Relaxed crystal structures

NiO(OH) (P21), relaxed in r2SCAN+U:
{"group": "P2_1", "cell": {"a": 5.006, "b": 2.978, "c": 4.83, "beta": 112.16}, "sites": [["Ni", "2a", 0.7434, 0, 0.0019], ["O", "2a", 0.1536, 0.0353, 0.2172], ["O", "2a", 0.3464, 0.9582, 0.7833], ["H", "2a", 0.2327, 0.0204, 0.445]]}

Li2Ni3RhO6 (C2/m), relaxed in r2SCAN+U:
{"group": "C2/m", "cell": {"a": 5.102, "b": 8.909, "c": 5.054, "beta": 108.72}, "sites": [["Rh", "2a", 0, 0, 0], ["Ni", "4g", 0, 0.3302, 0], ["Ni", "2d", 0, 0.5, 0.5], ["Li", "4h", 0, 0.1677, 0.5], ["O", "4i", 0.7471, 0, 0.2313], ["O", "8j", 0.2444, 0.1591, 0.2418]]}

Ni6RhO8 (Fm-3m), relaxed in r2SCAN+U:
{"group": "Fm-3m", "cell": {"a": 8.386}, "sites": [["Ni", "24d", 0, 0.25, 0.25], ["Rh", "4a", 0, 0, 0], ["O", "8c", 0.25, 0.25, 0.25], ["O", "24e", 0.2372, 0, 0]]}
